Relaxed crystal structures

Zr2GaN (P63/mmc), relaxed in r2SCAN:
{"group": "P6_3/mmc", "cell": {"a": 3.264, "c": 13.967}, "sites": [["Zr", "4f", "1/3", "2/3", 0.5907], ["Ga", "2c", "1/3", "2/3", 0.25], ["N", "2a", 0, 0, 0]]}

Zr2GaO (P63/mmc), relaxed in r2SCAN:
{"group": "P6_3/mmc", "cell": {"a": 3.139, "c": 14.81}, "sites": [["Zr", "4f", "1/3", "2/3", 0.5979], ["Ga", "2c", "1/3", "2/3", 0.25], ["O", "2a", 0, 0, 0]]}

Zr2GaC (P63/mmc), relaxed in revTPSS:
{"group": "P6_3/mmc", "cell": {"a": 3.313, "c": 14.134}, "sites": [["Zr", "4f", "1/3", "2/3", 0.5895], ["Ga", "2c", "1/3", "2/3", 0.25], ["C", "2a", 0, 0, 0]]}
